Relaxed structures: In0.1875Al0.1875Ga0.625As0.5Sb0.5/In0.5Al0.5As0.75Sb0.25 on In0.5Al0.5As0.75Sb0.25(001)

Each layer is strained to the substrate's lattice, and an alloy is one quasirandom cell.

Bulk In0.1875Al0.1875Ga0.625As0.5Sb0.5, strained in its (001) plane (3 Al, 8 As, 10 Ga, 3 In and 8 Sb atoms), relaxed in r2SCAN+rVV10:
32
Lattice="8.4754 0 0 0 8.4754 0 0 0 11.8625" pbc="T T T"
Ga 4.325 0.003 0.654
In 8.357 0.107 0.742
Ga 4.25 4.227 0.749
In 0.004 4.146 0.849
Sb 2.234 0.018 2.23
As 6.201 0.034 2.232
As 2.257 4.196 2.243
As 6.227 4.216 2.246
Ga 6.285 6.369 3.532
Al 6.202 2.122 3.614
Ga 2.18 6.242 3.622
Ga 2.289 2.21 3.727
Sb 8.461 2.08 5.042
Sb 8.446 6.386 5.035
As 4.287 2.158 5.181
Sb 4.264 6.328 5.2
Ga 4.246 0.117 6.577
Ga 4.334 4.129 6.684
Al 0.004 8.471 6.651
In 8.354 4.234 6.783
Sb 2.173 0.033 8.187
Sb 6.313 0.023 8.184
Sb 2.239 4.214 8.257
As 6.203 4.195 8.275
Ga 6.199 6.263 9.623
Al 6.306 2.209 9.734
Ga 2.296 6.374 9.727
Ga 2.171 2.112 9.813
As 8.448 2.165 11.007
Sb 8.457 6.328 11.008
As 4.267 2.134 11.194
As 4.281 6.337 11.2

Bulk In0.5Al0.5As0.75Sb0.25, strained in its (001) plane (8 Al, 12 As, 8 In and 4 Sb atoms), relaxed in r2SCAN+rVV10:
32
Lattice="8.4754 0 0 0 8.4754 0 0 0 11.9569" pbc="T T T"
In 4.184 8.439 0.747
In 0.086 0.052 0.826
Al 4.235 4.255 0.832
In 8.466 4.206 0.916
As 2.242 4.339 2.283
As 6.224 4.229 2.371
As 2.152 8.372 2.393
Sb 6.35 0.015 2.479
Al 2.153 6.318 3.75
In 2.164 2.15 3.756
Al 6.311 2.256 3.878
Al 6.323 6.225 3.854
As 0.039 6.229 5.093
As 8.411 2.236 5.197
As 4.195 6.337 5.205
As 4.301 2.137 5.303
Al 4.157 4.247 6.59
Al 0.087 4.262 6.594
In 0.037 8.441 6.599
Al 4.172 8.467 6.569
As 2.133 4.215 7.963
As 2.234 0.027 8.065
Sb 6.349 4.312 8.082
Sb 6.229 8.405 8.208
In 2.24 6.313 9.538
In 2.165 2.171 9.636
In 6.336 2.165 9.845
Al 6.201 6.31 9.764
Sb 8.432 6.342 11.119
As 0.073 2.152 11.249
As 4.266 6.217 11.251
As 4.183 2.239 11.354

A superlattice of the two layers (16 Al, 31 As, 15 Ga, 17 In and 17 Sb atoms), relaxed in r2SCAN:
96
Lattice="8.4754 0 0 0 8.4754 0 0 0 35.7379" pbc="T T T"
In 8.374 0.003 0.648
Ga 4.337 8.45 0.662
In 0.011 4.238 0.811
Ga 4.255 4.265 0.799
Sb 2.224 0.01 2.206
As 6.243 0.002 2.204
As 2.242 4.219 2.251
As 6.256 4.249 2.255
Al 6.231 2.116 3.579
Ga 2.183 6.255 3.635
Ga 6.299 6.377 3.556
Ga 2.267 2.21 3.705
Sb 8.46 2.081 5.051
As 4.292 2.159 5.141
Sb 8.456 6.395 5.059
Sb 4.268 6.338 5.208
Ga 4.249 0.135 6.57
Al 0.009 0.003 6.663
Ga 4.333 4.124 6.676
In 8.356 4.236 6.796
Sb 2.18 0.04 8.191
Sb 6.314 0.03 8.182
Sb 2.244 4.212 8.27
As 6.2 4.194 8.283
Ga 6.199 6.271 9.627
Al 6.305 2.204 9.741
Ga 2.3 6.382 9.736
Ga 2.169 2.109 9.827
As 8.442 2.152 11.02
Sb 8.454 6.345 11.025
As 4.271 2.126 11.203
As 4.287 6.35 11.214
Ga 4.324 0.011 12.556
Ga 4.255 4.224 12.602
In 8.348 0.115 12.652
In 8.469 4.143 12.708
Sb 2.234 0.03 14.14
As 2.259 4.191 14.079
As 6.22 4.202 14.11
As 6.192 0.048 14.16
Ga 6.277 6.343 15.409
Ga 2.179 6.216 15.476
Ga 2.296 2.247 15.614
Al 6.177 2.151 15.554
Sb 8.474 2.162 16.927
Sb 8.448 6.303 16.882
As 4.253 2.256 17.133
Sb 4.254 6.242 17.063
In 4.182 0.069 18.601
In 0.072 8.452 18.612
Al 4.264 4.167 18.709
In 8.41 4.247 18.747
As 2.218 4.316 20.098
As 2.128 8.378 20.213
Sb 6.363 0.007 20.315
As 6.222 4.215 20.261
In 2.122 2.144 21.604
Al 2.158 6.31 21.567
Al 6.329 2.233 21.742
Al 6.307 6.229 21.71
As 0.041 6.226 22.925
As 4.287 2.126 23.131
As 8.403 2.228 23.079
As 4.181 6.334 23.053
Al 4.153 4.236 24.434
Al 0.085 4.269 24.444
Al 4.165 8.464 24.419
In 0.034 8.424 24.46
As 2.13 4.213 25.811
As 2.232 0.024 25.918
Sb 6.346 4.313 25.933
Sb 6.221 8.403 26.065
In 2.233 6.311 27.389
In 2.159 2.168 27.489
Al 6.2 6.306 27.625
In 6.341 2.167 27.708
Sb 8.433 6.348 28.986
As 0.079 2.144 29.119
As 4.256 6.211 29.097
As 4.176 2.245 29.207
In 4.178 8.434 30.543
Al 4.224 4.262 30.647
In 0.094 0.05 30.674
In 0.013 4.206 30.738
As 2.253 4.343 32.14
As 6.226 4.234 32.154
As 2.18 8.363 32.233
Sb 6.323 0.014 32.288
In 2.209 2.14 33.608
Al 6.326 6.212 33.647
Al 2.175 6.324 33.622
Al 6.289 2.274 33.661
As 8.39 2.185 34.927
As 0.011 6.293 34.893
As 4.256 6.31 35.059
As 4.345 2.167 35.17
